Relaxed structures from a DFT study of InP (F-43m); under a constant hydrostatic pressure of 4 GPa, in tension along [111]

They can include metastable forms, forms that only their symmetry keeps from distorting, and reference structures, such as a clean host or a free molecule. Many lattices were held, and may come from another functional.

The crystal (InP), relaxed in r2SCAN with its tensile strain held at 1% and its other strains free, under a hydrostatic pressure of 4 GPa:
{"group": "R3m", "cell": {"a": 4.094, "c": 10.154}, "sites": [["In", "3a", 0, 0, 0.9992], ["P", "3a", 0, 0, 0.7508]]}

The crystal (InP), relaxed in r2SCAN with its tensile strain held at 2.5% and its other strains free, under a hydrostatic pressure of 4 GPa:
{"group": "R3m", "cell": {"a": 4.077, "c": 10.305}, "sites": [["In", "3a", 0, 0, 0.0018], ["P", "3a", 0, 0, 0.2482]]}

The crystal (InP), relaxed in r2SCAN with its tensile strain held at 5% and its other strains free, under a hydrostatic pressure of 4 GPa:
{"group": "R3m", "cell": {"a": 4.053, "c": 10.556}, "sites": [["In", "3a", 0, 0, 0.9966], ["P", "3a", 0, 0, 0.7534]]}

The crystal (InP), relaxed in r2SCAN with its tensile strain held at 7.5% and its other strains free, under a hydrostatic pressure of 4 GPa:
{"group": "R3m", "cell": {"a": 4.031, "c": 10.807}, "sites": [["In", "3a", 0, 0, 0.0045], ["P", "3a", 0, 0, 0.2455]]}

The crystal (InP), relaxed in r2SCAN with its tensile strain held at 10% and its other strains free, under a hydrostatic pressure of 4 GPa:
{"group": "R3m", "cell": {"a": 4.013, "c": 11.059}, "sites": [["In", "3a", 0, 0, 0.0053], ["P", "3a", 0, 0, 0.2447]]}

The crystal (InP), relaxed in r2SCAN with its tensile strain held at 12.5% and its other strains free, under a hydrostatic pressure of 4 GPa:
{"group": "R3m", "cell": {"a": 3.998, "c": 11.31}, "sites": [["In", "3a", 0, 0, 0.0057], ["P", "3a", 0, 0, 0.2443]]}

The crystal (InP), relaxed in r2SCAN with its tensile strain held at 15% and its other strains free, under a hydrostatic pressure of 4 GPa:
{"group": "R3m", "cell": {"a": 3.985, "c": 11.561}, "sites": [["In", "3a", 0, 0, 0.0057], ["P", "3a", 0, 0, 0.2443]]}

The crystal (InP), relaxed in r2SCAN with its tensile strain held at 17.5% and its other strains free, under a hydrostatic pressure of 4 GPa:
{"group": "R3m", "cell": {"a": 3.979, "c": 11.812}, "sites": [["In", "3a", 0, 0, 0.9949], ["P", "3a", 0, 0, 0.7551]]}

The crystal (InP), relaxed in r2SCAN with its tensile strain held at 22.5% and its other strains free, under a hydrostatic pressure of 4 GPa:
{"group": "R3m", "cell": {"a": 3.98, "c": 12.315}, "sites": [["In", "3a", 0, 0, 0.9981], ["P", "3a", 0, 0, 0.7519]]}

The crystal (InP), relaxed in r2SCAN with its tensile strain held at 20% and its other strains free, under a hydrostatic pressure of 4 GPa:
{"group": "R3m", "cell": {"a": 3.977, "c": 12.064}, "sites": [["In", "3a", 0, 0, 0.9962], ["P", "3a", 0, 0, 0.7538]]}

The crystal (InP), relaxed in PBEsol with its tensile strain held at 1% and its other strains free, under a hydrostatic pressure of 4 GPa:
{"group": "R3m", "cell": {"a": 4.073, "c": 10.104}, "sites": [["In", "3a", 0, 0, 0.9992], ["P", "3a", 0, 0, 0.7508]]}

The crystal (InP), relaxed in PBEsol with its tensile strain held at 2.5% and its other strains free, under a hydrostatic pressure of 4 GPa:
{"group": "R3m", "cell": {"a": 4.056, "c": 10.254}, "sites": [["In", "3a", 0, 0, 0.9981], ["P", "3a", 0, 0, 0.7519]]}

The crystal (InP), relaxed in PBEsol with its tensile strain held at 5% and its other strains free, under a hydrostatic pressure of 4 GPa:
{"group": "R3m", "cell": {"a": 4.031, "c": 10.504}, "sites": [["In", "3a", 0, 0, 0.0035], ["P", "3a", 0, 0, 0.2465]]}

The crystal (InP), relaxed in PBEsol with its tensile strain held at 7.5% and its other strains free, under a hydrostatic pressure of 4 GPa:
{"group": "R3m", "cell": {"a": 4.007, "c": 10.754}, "sites": [["In", "3a", 0, 0, 0.9952], ["P", "3a", 0, 0, 0.7548]]}

The crystal (InP), relaxed in PBEsol with its tensile strain held at 10% and its other strains free, under a hydrostatic pressure of 4 GPa:
{"group": "R3m", "cell": {"a": 3.988, "c": 11.004}, "sites": [["In", "3a", 0, 0, 0.9943], ["P", "3a", 0, 0, 0.7557]]}

The crystal (InP), relaxed in PBEsol with its tensile strain held at 12.5% and its other strains free, under a hydrostatic pressure of 4 GPa:
{"group": "R3m", "cell": {"a": 3.97, "c": 11.254}, "sites": [["In", "3a", 0, 0, 0.9937], ["P", "3a", 0, 0, 0.7563]]}

The crystal (InP), relaxed in PBEsol with its tensile strain held at 15% and its other strains free, under a hydrostatic pressure of 4 GPa:
{"group": "R3m", "cell": {"a": 3.958, "c": 11.504}, "sites": [["In", "3a", 0, 0, 0.0064], ["P", "3a", 0, 0, 0.2436]]}

The crystal (InP), relaxed in PBEsol with its tensile strain held at 17.5% and its other strains free, under a hydrostatic pressure of 4 GPa:
{"group": "R3m", "cell": {"a": 3.943, "c": 11.754}, "sites": [["In", "3a", 0, 0, 0.0066], ["P", "3a", 0, 0, 0.2434]]}

The crystal (InP), relaxed in PBEsol with its tensile strain held at 25% and its other strains free, under a hydrostatic pressure of 4 GPa:
{"group": "R3m", "cell": {"a": 3.942, "c": 12.505}, "sites": [["In", "3a", 0, 0, 0.9978], ["P", "3a", 0, 0, 0.7522]]}

The crystal (InP), relaxed in PBEsol with its tensile strain held at 23.75% and its other strains free, under a hydrostatic pressure of 4 GPa:
{"group": "R3m", "cell": {"a": 3.936, "c": 12.38}, "sites": [["In", "3a", 0, 0, 0.0035], ["P", "3a", 0, 0, 0.2465]]}

The crystal (InP), relaxed in PBEsol with its tensile strain held at 22.5% and its other strains free, under a hydrostatic pressure of 4 GPa:
{"group": "R3m", "cell": {"a": 3.937, "c": 12.255}, "sites": [["In", "3a", 0, 0, 0.9958], ["P", "3a", 0, 0, 0.7542]]}

The crystal (InP), relaxed in PBEsol with its tensile strain held at 21.46% and its other strains free, under a hydrostatic pressure of 4 GPa:
{"group": "R3m", "cell": {"a": 3.938, "c": 12.151}, "sites": [["In", "3a", 0, 0, 0.9952], ["P", "3a", 0, 0, 0.7548]]}

The crystal (InP), relaxed in PBEsol with its tensile strain held at 20% and its other strains free, under a hydrostatic pressure of 4 GPa:
{"group": "R3m", "cell": {"a": 3.94, "c": 12.005}, "sites": [["In", "3a", 0, 0, 0.9946], ["P", "3a", 0, 0, 0.7554]]}

The crystal (InP), relaxed in RPBE with its tensile strain held at 1% and its other strains free, under a hydrostatic pressure of 4 GPa:
{"group": "R3m", "cell": {"a": 4.155, "c": 10.305}, "sites": [["In", "3a", 0, 0, 0.9993], ["P", "3a", 0, 0, 0.7507]]}

The crystal (InP), relaxed in RPBE with its tensile strain held at 2.5% and its other strains free, under a hydrostatic pressure of 4 GPa:
{"group": "R3m", "cell": {"a": 4.14, "c": 10.458}, "sites": [["In", "3a", 0, 0, 0.0017], ["P", "3a", 0, 0, 0.2483]]}

The crystal (InP), relaxed in RPBE with its tensile strain held at 5% and its other strains free, under a hydrostatic pressure of 4 GPa:
{"group": "R3m", "cell": {"a": 4.117, "c": 10.713}, "sites": [["In", "3a", 0, 0, 0.0031], ["P", "3a", 0, 0, 0.2469]]}

The crystal (InP), relaxed in RPBE with its tensile strain held at 7.5% and its other strains free, under a hydrostatic pressure of 4 GPa:
{"group": "R3m", "cell": {"a": 4.096, "c": 10.969}, "sites": [["In", "3a", 0, 0, 0.9959], ["P", "3a", 0, 0, 0.7541]]}

The crystal (InP), relaxed in RPBE with its tensile strain held at 10% and its other strains free, under a hydrostatic pressure of 4 GPa:
{"group": "R3m", "cell": {"a": 4.079, "c": 11.224}, "sites": [["In", "3a", 0, 0, 0.0047], ["P", "3a", 0, 0, 0.2453]]}

The crystal (InP), relaxed in RPBE with its tensile strain held at 12.5% and its other strains free, under a hydrostatic pressure of 4 GPa:
{"group": "R3m", "cell": {"a": 4.066, "c": 11.479}, "sites": [["In", "3a", 0, 0, 0.995], ["P", "3a", 0, 0, 0.755]]}

The crystal (InP), relaxed in RPBE with its tensile strain held at 15% and its other strains free, under a hydrostatic pressure of 4 GPa:
{"group": "R3m", "cell": {"a": 4.055, "c": 11.734}, "sites": [["In", "3a", 0, 0, 0.0048], ["P", "3a", 0, 0, 0.2452]]}

The crystal (InP), relaxed in RPBE with its tensile strain held at 17.5% and its other strains free, under a hydrostatic pressure of 4 GPa:
{"group": "R3m", "cell": {"a": 4.05, "c": 11.989}, "sites": [["In", "3a", 0, 0, 0.0039], ["P", "3a", 0, 0, 0.2461]]}

The crystal (InP), relaxed in RPBE with its tensile strain held at 20% and its other strains free, under a hydrostatic pressure of 4 GPa:
{"group": "R3m", "cell": {"a": 4.05, "c": 12.244}, "sites": [["In", "3a", 0, 0, 0.0024], ["P", "3a", 0, 0, 0.2476]]}

The crystal (InP), relaxed in RPBE with its tensile strain held at 22.5% and its other strains free, under a hydrostatic pressure of 4 GPa:
{"group": "R3m", "cell": {"a": 4.057, "c": 12.499}, "sites": [["In", "3a", 0, 0, 0.0001], ["P", "3a", 0, 0, 0.7499]]}

The crystal (InP), relaxed in RPBE with its tensile strain held at 21.25% and its other strains free, under a hydrostatic pressure of 4 GPa:
{"group": "R3m", "cell": {"a": 4.053, "c": 12.371}, "sites": [["In", "3a", 0, 0, 0.9989], ["P", "3a", 0, 0, 0.7511]]}

The crystal (InP), relaxed in RPBE with its tensile strain held at 18.85% and its other strains free, under a hydrostatic pressure of 4 GPa:
{"group": "R3m", "cell": {"a": 4.05, "c": 12.127}, "sites": [["In", "3a", 0, 0, 0.9969], ["P", "3a", 0, 0, 0.7531]]}
